Relaxed crystal structures

Sc3Ir (Cmcm), relaxed in r2SCAN:
{"group": "Cmcm", "cell": {"a": 3.633, "b": 11.093, "c": 8.46}, "sites": [["Sc", "4c", 0, 0.0661, 0.25], ["Sc", "8f", 0, 0.36, 0.0646], ["Ir", "4c", 0, 0.7434, 0.25]]}

CaIr2Si (Cmcm), relaxed in r2SCAN:
{"group": "Cmcm", "cell": {"a": 3.794, "b": 10.381, "c": 6.911}, "sites": [["Ca", "4c", 0, 0.0571, 0.25], ["Ir", "8f", 0, 0.345, 0.0497], ["Si", "4c", 0, 0.7835, 0.25]]}

CaIr2Sn (Cmcm), relaxed in r2SCAN:
{"group": "Cmcm", "cell": {"a": 4.362, "b": 10.855, "c": 6.69}, "sites": [["Ca", "4c", 0, 0.0679, 0.25], ["Ir", "8f", 0, 0.3931, 0.0559], ["Sn", "4c", 0, 0.7755, 0.25]]}

CaPt2Sn (Cmcm), relaxed in r2SCAN:
{"group": "Cmcm", "cell": {"a": 4.048, "b": 11.331, "c": 7.098}, "sites": [["Ca", "4c", 0, 0.0465, 0.25], ["Pt", "8f", 0, 0.3804, 0.0547], ["Sn", "4c", 0, 0.7642, 0.25]]}

CaPt2Al (Cmcm), relaxed in r2SCAN:
{"group": "Cmcm", "cell": {"a": 3.951, "b": 10.654, "c": 6.955}, "sites": [["Ca", "4c", 0, 0.0582, 0.25], ["Pt", "8f", 0, 0.3535, 0.049], ["Al", "4c", 0, 0.7802, 0.25]]}

Sc2HfIr (Cmcm), relaxed in r2SCAN:
{"group": "Cmcm", "cell": {"a": 3.438, "b": 11.073, "c": 8.795}, "sites": [["Hf", "4c", 0, 0.0628, 0.25], ["Sc", "8f", 0, 0.3644, 0.0645], ["Ir", "4c", 0, 0.744, 0.25]]}

NaIrSi2 (Cmcm), relaxed in r2SCAN:
{"group": "Cmcm", "cell": {"a": 3.919, "b": 10.49, "c": 6.925}, "sites": [["Na", "4c", 0, 0.0558, 0.25], ["Si", "8f", 0, 0.3272, 0.053], ["Ir", "4c", 0, 0.7863, 0.25]]}

LiIrSi2 (Cmcm), relaxed in r2SCAN:
{"group": "Cmcm", "cell": {"a": 3.958, "b": 9.034, "c": 6.399}, "sites": [["Li", "4c", 0, 0.0825, 0.25], ["Si", "8f", 0, 0.3664, 0.0475], ["Ir", "4c", 0, 0.7967, 0.25]]}

SrOsSi2 (Cmcm), relaxed in r2SCAN:
{"group": "Cmcm", "cell": {"a": 4.043, "b": 11.774, "c": 6.858}, "sites": [["Sr", "4c", 0, 0.0573, 0.25], ["Si", "8f", 0, 0.3172, 0.0565], ["Os", "4c", 0, 0.7883, 0.25]]}

CaOsSi2 (Cmcm), relaxed in r2SCAN:
{"group": "Cmcm", "cell": {"a": 3.998, "b": 10.898, "c": 6.836}, "sites": [["Ca", "4c", 0, 0.06, 0.25], ["Si", "8f", 0, 0.3263, 0.0549], ["Os", "4c", 0, 0.7885, 0.25]]}
